Relaxed structures: Ni(001) on HfSiO4(101) (zircon structure)

The metal film is strained to fit the substrate, and the learned potential PET-MAD placed it. DFT then relaxed the substrate's upper half and the film's two nearest planes, with the rest of the film rigid.

The substrate's slab alone (12 Hf, 48 O and 12 Si atoms), relaxed in r2SCAN+rVV10:
72
Lattice="5.5184 0 0 0.684 15.8336 0 0 0 25.582" pbc="T T F"
O 4.933 0.012 5.5
O 1.772 3.197 5.501
O 3.321 5.29 5.5
O 5.679 8.475 5.501
O 1.71 10.568 5.5
O 4.067 13.753 5.501
Hf 0.787 1.461 5.626
Hf 4.694 6.739 5.626
Hf 3.083 12.017 5.626
O 4.683 2.662 5.895
O 3.071 7.94 5.895
O 1.46 13.218 5.895
Si 2.073 4.594 6.246
Si 0.461 9.872 6.246
Si 4.369 15.15 6.246
O 2.343 0.309 6.289
O 0.731 5.587 6.289
O 4.638 10.865 6.289
Si 4.738 2.62 7.476
Si 3.127 7.898 7.476
Si 1.516 13.176 7.476
O 0.556 1.631 7.64
O 4.463 6.909 7.64
O 2.851 12.187 7.64
O 2.191 4.507 7.919
O 0.579 9.785 7.919
O 4.486 15.063 7.919
O 3.47 2.039 8.279
O 4.924 4.003 8.279
O 1.858 7.317 8.279
O 3.313 9.281 8.279
O 5.765 12.595 8.279
O 1.701 14.559 8.279
Hf 2.064 0.515 8.593
Hf 0.452 5.793 8.593
Hf 4.359 11.071 8.593
Hf 3.125 3.814 9.654
Hf 1.514 9.092 9.654
Hf 5.421 14.37 9.654
O 0.3 0.299 9.977
O 1.755 2.265 9.977
O 4.207 5.577 9.977
O 5.662 7.543 9.977
O 2.595 10.855 9.977
O 4.05 12.821 9.977
O 1.421 5.075 10.364
O 5.328 10.353 10.364
O 3.717 15.631 10.364
O 4.656 2.681 10.62
O 3.045 7.959 10.62
O 1.433 13.237 10.62
Si 0.475 1.691 10.771
Si 4.382 6.969 10.771
Si 2.771 12.246 10.771
O 2.875 3.998 11.986
Si 1.54 4.987 12.047
O 1.264 9.276 11.986
Si 5.446 10.265 12.047
O 5.171 14.554 11.986
Si 3.835 15.543 12.047
O 0.538 1.644 12.353
O 4.445 6.921 12.353
O 2.834 12.199 12.353
Hf 4.435 2.844 12.629
Hf 2.824 8.122 12.629
Hf 1.212 13.4 12.629
O 3.449 1.109 12.782
O 0.287 4.293 12.782
O 1.838 6.387 12.782
O 4.194 9.571 12.782
O 5.745 11.665 12.783
O 2.583 14.849 12.782

The strained film alone (60 Ni atoms), relaxed in r2SCAN+rVV10:
60
Lattice="5.5184 0 0 0.684 15.8336 0 0 0 25.582" pbc="T T F"
Ni 5.024 0.468 15.009
Ni 1.759 1.523 15.009
Ni 4.011 2.579 15.009
Ni 0.746 3.634 15.009
Ni 2.999 4.69 15.009
Ni 5.252 5.746 15.009
Ni 1.987 6.801 15.009
Ni 4.239 7.857 15.009
Ni 0.974 8.912 15.009
Ni 3.227 9.968 15.009
Ni 5.48 11.023 15.009
Ni 2.214 12.079 15.009
Ni 4.467 13.135 15.009
Ni 1.202 14.19 15.009
Ni 3.455 15.246 15.009
Ni 3.391 0.995 16.715
Ni 0.126 2.051 16.715
Ni 2.379 3.107 16.715
Ni 4.632 4.162 16.715
Ni 1.366 5.218 16.715
Ni 3.619 6.273 16.715
Ni 0.354 7.329 16.715
Ni 2.607 8.384 16.715
Ni 4.86 9.44 16.715
Ni 1.594 10.496 16.715
Ni 3.847 11.551 16.715
Ni 0.582 12.607 16.715
Ni 2.835 13.662 16.715
Ni 5.088 14.718 16.715
Ni 1.822 15.774 16.715
Ni 5.023 0.467 18.506
Ni 1.758 1.523 18.506
Ni 4.011 2.578 18.506
Ni 0.745 3.634 18.506
Ni 2.998 4.689 18.506
Ni 5.251 5.745 18.506
Ni 1.986 6.8 18.506
Ni 4.239 7.856 18.506
Ni 0.973 8.912 18.506
Ni 3.226 9.967 18.506
Ni 5.479 11.023 18.506
Ni 2.214 12.078 18.506
Ni 4.467 13.134 18.506
Ni 1.201 14.19 18.506
Ni 3.454 15.245 18.506
Ni 3.391 0.995 20.239
Ni 0.125 2.05 20.239
Ni 2.378 3.106 20.239
Ni 4.631 4.162 20.239
Ni 1.366 5.217 20.239
Ni 3.619 6.273 20.239
Ni 0.353 7.328 20.239
Ni 2.606 8.384 20.239
Ni 4.859 9.439 20.239
Ni 1.594 10.495 20.239
Ni 3.847 11.551 20.239
Ni 0.581 12.606 20.239
Ni 2.834 13.662 20.239
Ni 5.087 14.717 20.239
Ni 1.822 15.773 20.239
